Relaxed structures from a DFT study of Al on Hf's site next to a vacancy of O in HfO2 (Pca21)

They can include metastable forms and reference structures, such as a clean host or a free molecule. Learned potentials proposed many of the starting structures, and made any amorphous part.

A periodic cell (AlHf47O95, charge -1), relaxed in DD-r2SCAN (21.2% exact exchange):
143
Lattice="-5.2256 -10.0338 5.043 -5.2256 5.0169 -10.086 5.2256 -5.0169 -10.086" pbc="T T T"
Hf -0.171 -1.095 -17.756
O -1.38 0.21 -16.475
O -1.403 -4.817 -16.386
O -0.689 -2.137 -15.858
Hf -2.427 -1.158 -15.162
Hf -2.454 -6.177 -15.119
Hf 0.162 -3.818 -15.119
Al -4.901 -8.731 -14.978
O -3.818 -5.198 -13.854
O -1.211 -4.818 -13.861
O -3.824 -0.204 -13.875
O -1.217 0.193 -13.907
O -4.528 -7.869 -13.326
O -1.912 -7.167 -13.304
O -4.533 -2.86 -13.304
O 0.685 -2.869 -13.299
O -1.921 -2.153 -13.332
Hf -2.776 -8.861 -12.601
Hf -5.377 -6.199 -12.589
Hf -0.175 -6.186 -12.605
Hf 2.477 -3.918 -12.583
Hf -2.78 -3.836 -12.599
Hf -0.167 -1.173 -12.62
Hf -2.805 1.173 -12.622
O -4.008 -10.229 -11.364
O -1.407 0.199 -11.361
O -1.394 -9.846 -11.329
O -4.012 -5.202 -11.333
O 1.173 -5.199 -11.341
O -1.412 -4.824 -11.34
O -4.016 -0.175 -11.343
O -3.314 -7.869 -10.796
O -5.914 -7.167 -10.77
O -0.705 -7.179 -10.786
O 1.936 -2.913 -10.762
O -3.318 -2.846 -10.792
O -5.927 -2.155 -10.774
O -0.701 -2.151 -10.802
O -3.347 2.216 -10.839
Hf 2.77 -6.131 -10.174
Hf -2.432 -11.215 -10.064
Hf -5.046 -8.868 -10.097
Hf 0.174 -8.87 -10.066
Hf -2.445 -6.188 -10.074
Hf -5.072 -3.854 -10.067
Hf 0.155 -3.844 -10.084
Hf -2.448 -1.161 -10.086
Hf -5.068 1.18 -10.082
O 4.089 -4.741 -9.053
O -3.825 -10.223 -8.834
O -1.202 -9.86 -8.795
O -3.828 -5.209 -8.814
O 1.396 -5.194 -8.833
O -6.438 -4.829 -8.803
O -1.219 -4.825 -8.819
O -3.828 -0.175 -8.826
O -6.434 0.203 -8.819
O -1.217 0.198 -8.824
O -4.523 -7.884 -8.265
O 0.704 -7.861 -8.268
O -7.141 -7.186 -8.273
O -1.913 -7.187 -8.269
O 3.328 -7.129 -8.263
O -4.53 -2.849 -8.271
O 0.694 -2.848 -8.279
O -1.918 -2.158 -8.282
O -4.501 2.199 -8.304
O -1.919 -12.203 -8.25
O -7.158 -2.158 -8.24
Hf -2.772 -8.886 -7.55
Hf 2.458 -8.825 -7.563
Hf -0.164 -6.179 -7.561
Hf -2.79 -3.845 -7.558
Hf 2.45 -3.843 -7.605
Hf -5.407 -1.167 -7.552
Hf -0.169 -1.167 -7.566
Hf -0.174 -11.259 -7.499
Hf -5.412 -6.202 -7.549
Hf -8.085 -3.83 -7.489
Hf -2.789 1.172 -7.546
O -4.007 -10.248 -6.312
O 1.21 -10.218 -6.29
O -1.397 -9.902 -6.273
O -4.038 -5.202 -6.296
O 1.22 -5.202 -6.31
O -6.698 -4.858 -6.284
O -1.412 -4.832 -6.3
O -4.023 -0.179 -6.305
O -1.397 0.189 -6.285
O -9.484 -5.007 -6.247
O -3.307 -7.886 -5.752
O -0.703 -7.192 -5.762
O 1.924 -2.863 -5.752
O -3.328 -2.849 -5.764
O -5.935 -2.168 -5.751
O -0.701 -2.166 -5.779
O -0.675 -12.365 -5.726
O 1.914 -7.868 -5.742
O -5.93 -7.182 -5.732
O -8.563 -2.839 -5.681
O -3.305 2.154 -5.739
Hf -2.402 -11.28 -5.023
Hf -5.049 -8.879 -5.049
Hf 0.17 -8.868 -5.028
Hf -7.702 -6.183 -5.002
Hf -2.443 -6.193 -5.035
Hf -5.071 -3.848 -5.03
Hf 0.17 -3.832 -5.024
Hf -2.445 -1.185 -5.034
O -3.818 -10.241 -3.793
O -1.196 -9.859 -3.77
O -3.822 -5.213 -3.778
O -9.036 -5.15 -3.798
O -1.208 -4.86 -3.784
O -6.428 -4.827 -3.765
O -3.825 -0.209 -3.781
O -1.211 0.224 -3.722
O -1.905 -2.22 -3.308
O -1.923 -12.166 -3.18
O -4.525 -7.885 -3.235
O -7.143 -7.171 -3.226
O -1.91 -7.196 -3.234
O -4.535 -2.862 -3.239
O 0.676 -2.866 -3.224
Hf -2.777 -8.885 -2.526
Hf -5.386 -6.196 -2.509
Hf -0.171 -6.191 -2.509
Hf -2.783 -3.845 -2.516
Hf -0.219 -1.133 -2.435
O -4.01 -10.234 -1.255
O -1.407 -4.828 -1.254
O -1.402 -9.837 -1.245
O -4.016 -5.222 -1.249
O -3.314 -7.876 -0.726
O -5.927 -7.194 -0.716
O -3.327 -2.854 -0.734
O -0.725 -2.151 -0.692
Hf -2.448 -11.199 0.021
Hf -5.045 -8.873 0.011
Hf -2.46 -6.195 0.025
O -3.822 -10.221 1.292
O -3.81 -5.183 1.274
O -4.508 -7.835 1.757

A periodic cell (AlHf47O95, charge +1), relaxed in r2SCAN:
143
Lattice="-5.2462 -10.0603 5.0588 -5.2462 5.0301 -10.1176 5.2462 -5.0301 -10.1176" pbc="T T T"
Hf -0.136 -1.166 -17.703
O -1.398 0.188 -16.483
O -1.438 -4.854 -16.43
O -0.711 -2.176 -15.895
O -3.635 -7.871 -15.793
Hf -2.495 -6.23 -15.17
Hf 0.151 -3.862 -15.172
Hf -2.45 -1.173 -15.188
Al -4.699 -9.104 -14.822
O -3.865 -5.248 -13.905
O -1.243 -4.841 -13.917
O -3.833 -0.202 -13.912
O -1.213 0.188 -13.93
O -1.926 -7.196 -13.369
O -4.555 -2.88 -13.366
O 0.695 -2.854 -13.37
O -1.931 -2.165 -13.354
O -4.532 -7.942 -13.321
Hf -0.168 -6.18 -12.653
Hf 2.464 -3.864 -12.672
Hf -2.801 1.17 -12.651
Hf -2.731 -8.857 -12.558
Hf -5.404 -6.234 -12.635
Hf -2.797 -3.859 -12.64
Hf -0.178 -1.172 -12.647
O 3.739 -4.919 -11.489
O -4.032 -5.233 -11.371
O 1.175 -5.185 -11.378
O -1.417 -4.824 -11.377
O -4.03 -0.201 -11.381
O -1.422 0.194 -11.382
O -4.025 -10.256 -11.324
O -1.392 -9.882 -11.34
O -0.721 -7.194 -10.859
O -3.318 -7.881 -10.786
O -5.959 -7.208 -10.83
O -3.327 -2.867 -10.83
O 2.04 -2.838 -10.847
O -5.951 -2.176 -10.813
O -0.675 -2.163 -10.829
O -3.313 2.155 -10.832
Hf -2.465 -11.25 -10.09
Hf -5.068 -8.882 -10.097
Hf 0.199 -8.836 -10.149
Hf -2.445 -6.18 -10.1
Hf 2.842 -6.16 -10.136
Hf -5.083 -3.869 -10.102
Hf 0.189 -3.848 -10.113
Hf -2.457 -1.178 -10.119
Hf -5.071 1.16 -10.118
O 4.245 -4.838 -8.994
O -1.168 -4.84 -8.851
O -3.819 -10.25 -8.801
O -1.206 -9.799 -8.845
O -3.828 -5.216 -8.837
O 1.485 -5.176 -8.85
O -6.465 -4.835 -8.835
O -3.844 -0.213 -8.848
O -6.463 0.194 -8.843
O -1.23 0.181 -8.847
O -1.87 -12.217 -8.27
O -4.523 -7.897 -8.265
O 0.727 -7.869 -8.322
O -7.15 -7.209 -8.299
O -1.923 -7.192 -8.286
O 3.345 -7.156 -8.281
O -4.558 -2.87 -8.287
O 0.762 -2.8 -8.345
O -7.222 -2.164 -8.254
O -1.914 -2.188 -8.308
O -4.53 2.173 -8.314
Hf -0.106 -11.134 -7.742
Hf 2.48 -8.844 -7.577
Hf -5.424 -6.188 -7.587
Hf -0.16 -6.207 -7.578
Hf -2.797 -3.854 -7.565
Hf 2.495 -3.838 -7.595
Hf -5.443 -1.188 -7.576
Hf -0.197 -1.177 -7.56
Hf -2.806 1.158 -7.586
Hf -2.793 -8.881 -7.548
Hf -8.125 -3.839 -7.488
O 1.18 -10.268 -6.339
O -4.081 -10.232 -6.279
O -1.39 -10.2 -6.289
O -4.04 -5.24 -6.305
O 1.216 -5.225 -6.32
O -1.412 -4.864 -6.315
O -6.694 -4.838 -6.295
O -4.063 -0.201 -6.318
O -1.421 0.188 -6.324
O -9.333 -5.21 -6.17
O 1.913 -7.907 -5.759
O -0.732 -7.286 -5.82
O -5.933 -7.182 -5.769
O -3.353 -2.859 -5.777
O 1.931 -2.852 -5.804
O -6.045 -2.222 -5.778
O -0.721 -2.193 -5.796
O -3.325 2.161 -5.762
O -3.294 -7.944 -5.724
Hf -5.121 -8.862 -5.034
Hf 0.164 -8.915 -5.031
Hf -7.683 -6.236 -5.034
Hf -2.456 -6.207 -5.045
Hf -5.081 -3.87 -5.037
Hf 0.18 -3.851 -5.046
Hf -2.456 -1.179 -5.049
Hf -2.634 -11.178 -4.949
O -1.253 -9.866 -3.783
O -3.814 -5.216 -3.784
O -1.195 -4.856 -3.798
O -6.419 -4.848 -3.76
O -3.851 -0.202 -3.797
O -1.213 0.19 -3.824
O -3.889 -10.212 -3.728
O -8.959 -5.229 -3.693
O -1.854 -12.257 -3.341
O 0.715 -2.846 -3.256
O -1.9 -2.181 -3.275
O -4.538 -7.879 -3.225
O -7.139 -7.229 -3.232
O -1.914 -7.194 -3.228
O -4.544 -2.854 -3.241
Hf -2.787 -8.855 -2.484
Hf -5.4 -6.2 -2.503
Hf -0.159 -6.204 -2.524
Hf -2.773 -3.842 -2.529
Hf -0.174 -1.137 -2.473
O -1.412 -9.884 -1.251
O -4.015 -5.211 -1.256
O -1.4 -4.848 -1.264
O -4.041 -10.26 -1.216
O -3.324 -7.885 -0.696
O -5.94 -7.186 -0.674
O -3.318 -2.827 -0.733
O -0.705 -2.209 -0.726
Hf -2.461 -11.22 0.035
Hf -5.087 -8.888 0.017
Hf -2.437 -6.204 0.003
O -3.83 -5.188 1.247
O -3.833 -10.231 1.348
O -4.569 -7.868 1.822

A periodic cell (AlHf47O95, net moment 1 μB), relaxed in r2SCAN:
143
Lattice="-5.2462 -10.0603 5.0588 -5.2462 5.0301 -10.1176 5.2462 -5.0301 -10.1176" pbc="T T T"
Hf -0.16 -1.084 -17.827
O -1.384 0.213 -16.543
O -1.413 -4.829 -16.436
O -0.691 -2.143 -15.93
Hf -2.458 -6.191 -15.164
Hf 0.147 -3.835 -15.194
Hf -2.43 -1.164 -15.222
Al -4.915 -8.743 -15.039
O -1.219 0.199 -13.955
O -3.825 -5.212 -13.895
O -1.207 -4.823 -13.903
O -3.833 -0.207 -13.921
O -4.548 -7.89 -13.371
O -1.914 -2.16 -13.383
O -1.91 -7.184 -13.346
O -4.545 -2.864 -13.343
O 0.699 -2.866 -13.347
Hf -2.783 -8.879 -12.654
Hf 2.416 -3.841 -12.662
Hf -0.178 -1.156 -12.658
Hf -2.801 1.164 -12.671
Hf -5.393 -6.212 -12.632
Hf -0.17 -6.201 -12.645
Hf -2.787 -3.842 -12.64
O -4.023 -10.257 -11.415
O -1.401 -9.864 -11.367
O -4.022 -5.217 -11.367
O 1.229 -5.228 -11.38
O -1.4 -4.831 -11.374
O -4.032 -0.166 -11.378
O -1.415 0.199 -11.39
O -3.382 2.252 -10.907
O -3.319 -7.89 -10.834
O -5.935 -7.186 -10.811
O -0.693 -7.19 -10.816
O -3.324 -2.851 -10.825
O 1.942 -2.917 -10.815
O -5.948 -2.159 -10.804
O -0.697 -2.16 -10.835
Hf -2.447 -11.231 -10.117
Hf -5.061 -8.885 -10.138
Hf 0.164 -8.9 -10.098
Hf -2.452 -6.202 -10.108
Hf 2.754 -6.206 -10.129
Hf -5.09 -3.867 -10.099
Hf 0.156 -3.859 -10.117
Hf -2.456 -1.17 -10.109
Hf -5.089 1.189 -10.119
O 4.101 -4.766 -9.127
O -3.844 -10.254 -8.866
O 1.4 -5.213 -8.852
O -3.842 -0.166 -8.859
O -1.21 -9.878 -8.823
O -3.839 -5.226 -8.838
O -6.46 -4.84 -8.827
O -1.221 -4.833 -8.844
O -6.459 0.213 -8.843
O -1.214 0.199 -8.833
O -1.938 -12.216 -8.29
O -4.542 -7.903 -8.296
O 0.709 -7.878 -8.296
O -7.166 -7.213 -8.309
O -1.923 -7.206 -8.295
O 3.328 -7.147 -8.3
O -4.546 -2.854 -8.297
O 0.691 -2.854 -8.308
O -7.194 -2.164 -8.262
O -1.929 -2.161 -8.294
O -4.519 2.217 -8.339
Hf -2.788 -8.908 -7.579
Hf 2.456 -8.865 -7.585
Hf -5.438 -6.219 -7.575
Hf -0.176 -6.202 -7.583
Hf -2.806 -3.856 -7.581
Hf 2.456 -3.841 -7.627
Hf -5.433 -1.175 -7.585
Hf -0.169 -1.172 -7.574
Hf -2.801 1.166 -7.562
Hf -0.175 -11.279 -7.527
Hf -8.132 -3.836 -7.503
O -4.025 -10.276 -6.328
O 1.212 -10.245 -6.308
O -1.405 -9.921 -6.292
O -4.069 -5.211 -6.311
O 1.225 -5.225 -6.334
O -9.633 -4.956 -6.304
O -6.757 -4.887 -6.297
O -1.422 -4.844 -6.315
O -4.048 -0.184 -6.329
O -1.415 0.19 -6.271
O -0.688 -12.401 -5.763
O -3.318 -7.904 -5.771
O 1.925 -7.89 -5.761
O -0.703 -7.207 -5.773
O -3.332 -2.857 -5.766
O 1.932 -2.868 -5.787
O -5.954 -2.176 -5.772
O -0.701 -2.17 -5.766
O -3.323 2.161 -5.755
O -5.95 -7.215 -5.747
O -8.59 -2.842 -5.694
Hf -5.06 -8.907 -5.056
Hf 0.175 -3.866 -5.065
Hf -2.407 -11.297 -5.041
Hf 0.172 -8.887 -5.041
Hf -7.708 -6.228 -4.996
Hf -2.456 -6.211 -5.047
Hf -5.092 -3.854 -5.041
Hf -2.462 -1.192 -5.032
O -3.826 -10.271 -3.795
O -1.195 -9.882 -3.781
O -9.065 -5.159 -3.837
O -3.829 -5.228 -3.783
O -1.207 -4.851 -3.788
O -6.439 -4.842 -3.769
O -3.847 -0.19 -3.799
O -1.217 0.229 -3.66
O 0.699 -2.872 -3.264
O -1.922 -2.186 -3.257
O -1.924 -12.203 -3.204
O -4.538 -7.903 -3.245
O -7.165 -7.199 -3.227
O -1.916 -7.209 -3.239
O -4.542 -2.862 -3.244
Hf -2.788 -8.905 -2.528
Hf -5.396 -6.214 -2.513
Hf -0.169 -6.205 -2.515
Hf -2.791 -3.865 -2.521
Hf -0.157 -1.195 -2.497
O -1.411 -4.835 -1.251
O -4.033 -10.257 -1.247
O -1.407 -9.861 -1.248
O -4.032 -5.238 -1.249
O -3.332 -7.898 -0.72
O -5.953 -7.212 -0.715
O -3.332 -2.884 -0.71
O -0.738 -2.13 -0.716
Hf -2.449 -11.229 0.015
Hf -5.072 -8.89 0.024
Hf -2.469 -6.215 0.026
O -3.833 -10.268 1.306
O -3.829 -5.202 1.282
O -4.531 -7.846 1.757

A periodic cell (AlHf47O95, charge -1), relaxed in r2SCAN:
143
Lattice="-5.2462 -10.0603 5.0588 -5.2462 5.0301 -10.1176 5.2462 -5.0301 -10.1176" pbc="T T T"
Hf -0.173 -1.097 -17.817
O -1.389 0.211 -16.528
O -1.413 -4.828 -16.435
O -0.69 -2.144 -15.908
Hf -2.463 -6.191 -15.169
Hf 0.162 -3.827 -15.169
Hf -2.435 -1.16 -15.213
Al -4.922 -8.754 -15.029
O -1.218 0.195 -13.951
O -3.828 -5.214 -13.895
O -1.211 -4.828 -13.903
O -3.835 -0.209 -13.917
O -4.547 -7.888 -13.367
O -1.93 -2.159 -13.374
O -1.921 -7.187 -13.346
O -4.553 -2.868 -13.345
O 0.685 -2.876 -13.339
Hf -0.169 -1.176 -12.663
Hf -2.818 1.175 -12.666
Hf -2.786 -8.885 -12.642
Hf -5.398 -6.215 -12.63
Hf -0.176 -6.203 -12.647
Hf 2.486 -3.928 -12.627
Hf -2.791 -3.845 -12.64
O -4.028 -10.259 -11.401
O -1.404 -9.871 -11.361
O -4.032 -5.218 -11.366
O 1.177 -5.218 -11.375
O -1.42 -4.835 -11.373
O -4.036 -0.176 -11.377
O -1.417 0.202 -11.394
O -3.361 2.227 -10.877
O -3.325 -7.89 -10.83
O -5.936 -7.187 -10.804
O -0.705 -7.199 -10.819
O -3.328 -2.853 -10.825
O 1.947 -2.924 -10.795
O -5.949 -2.161 -10.807
O -0.701 -2.157 -10.836
Hf 2.778 -6.149 -10.208
Hf -2.441 -11.245 -10.097
Hf -5.065 -8.892 -10.133
Hf 0.175 -8.894 -10.099
Hf -2.453 -6.204 -10.107
Hf -5.092 -3.864 -10.1
Hf 0.157 -3.854 -10.118
Hf -2.457 -1.164 -10.12
Hf -5.089 1.183 -10.115
O 4.107 -4.754 -9.086
O -3.836 -10.251 -8.862
O 1.405 -5.21 -8.859
O -3.838 -0.176 -8.853
O -1.202 -9.883 -8.82
O -3.838 -5.225 -8.839
O -6.457 -4.84 -8.827
O -1.219 -4.835 -8.845
O -6.454 0.206 -8.844
O -1.217 0.2 -8.849
O -1.929 -12.235 -8.276
O -4.542 -7.904 -8.292
O 0.706 -7.88 -8.294
O -7.17 -7.206 -8.299
O -1.922 -7.206 -8.294
O 3.341 -7.149 -8.288
O -4.549 -2.856 -8.297
O 0.695 -2.855 -8.304
O -7.188 -2.165 -8.266
O -1.927 -2.164 -8.307
O -4.519 2.207 -8.33
Hf -2.783 -8.91 -7.577
Hf 2.467 -8.847 -7.588
Hf -5.434 -6.22 -7.574
Hf -0.165 -6.194 -7.587
Hf -2.802 -3.855 -7.584
Hf 2.458 -3.854 -7.632
Hf -5.429 -1.17 -7.579
Hf -0.17 -1.17 -7.591
Hf -2.801 1.173 -7.57
Hf -0.176 -11.288 -7.524
Hf -8.119 -3.839 -7.513
O -4.027 -10.278 -6.33
O 1.21 -10.245 -6.307
O -1.407 -9.925 -6.29
O -4.06 -5.217 -6.313
O 1.22 -5.217 -6.328
O -9.544 -5.005 -6.27
O -6.733 -4.873 -6.3
O -1.423 -4.843 -6.317
O -4.044 -0.181 -6.324
O -1.407 0.191 -6.3
O -3.318 -7.906 -5.771
O 1.923 -7.888 -5.758
O -0.703 -7.211 -5.779
O -3.339 -2.856 -5.781
O 1.934 -2.87 -5.771
O -5.957 -2.175 -5.77
O -0.702 -2.172 -5.795
O -3.317 2.161 -5.756
O -0.679 -12.395 -5.747
O -5.95 -7.204 -5.749
O -8.595 -2.841 -5.7
Hf -5.067 -8.905 -5.067
Hf -2.452 -6.21 -5.052
Hf -2.455 -1.19 -5.05
Hf -2.41 -11.31 -5.042
Hf 0.17 -8.891 -5.046
Hf -7.727 -6.206 -5.014
Hf -5.092 -3.858 -5.047
Hf 0.172 -3.843 -5.042
O -3.829 -10.27 -3.802
O -1.196 -9.883 -3.779
O -9.067 -5.165 -3.814
O -3.832 -5.229 -3.787
O -1.208 -4.871 -3.794
O -6.447 -4.84 -3.773
O -3.836 -0.211 -3.791
O -1.211 0.228 -3.725
O -1.917 -2.224 -3.316
O -1.93 -12.2 -3.192
O -4.544 -7.906 -3.245
O -7.17 -7.193 -3.234
O -1.919 -7.216 -3.244
O -4.555 -2.869 -3.248
O 0.676 -2.875 -3.236
Hf -2.788 -8.909 -2.535
Hf -5.405 -6.214 -2.518
Hf -0.172 -6.207 -2.519
Hf -2.794 -3.855 -2.527
Hf -0.217 -1.137 -2.443
O -4.03 -10.263 -1.256
O -1.417 -4.839 -1.255
O -1.412 -9.861 -1.246
O -4.036 -5.238 -1.25
O -3.325 -7.896 -0.728
O -5.949 -7.214 -0.717
O -3.337 -2.864 -0.735
O -0.728 -2.156 -0.693
Hf -2.457 -11.229 0.02
Hf -5.064 -8.896 0.011
Hf -2.469 -6.211 0.023
O -3.831 -10.25 1.299
O -3.82 -5.197 1.28
O -4.528 -7.853 1.761
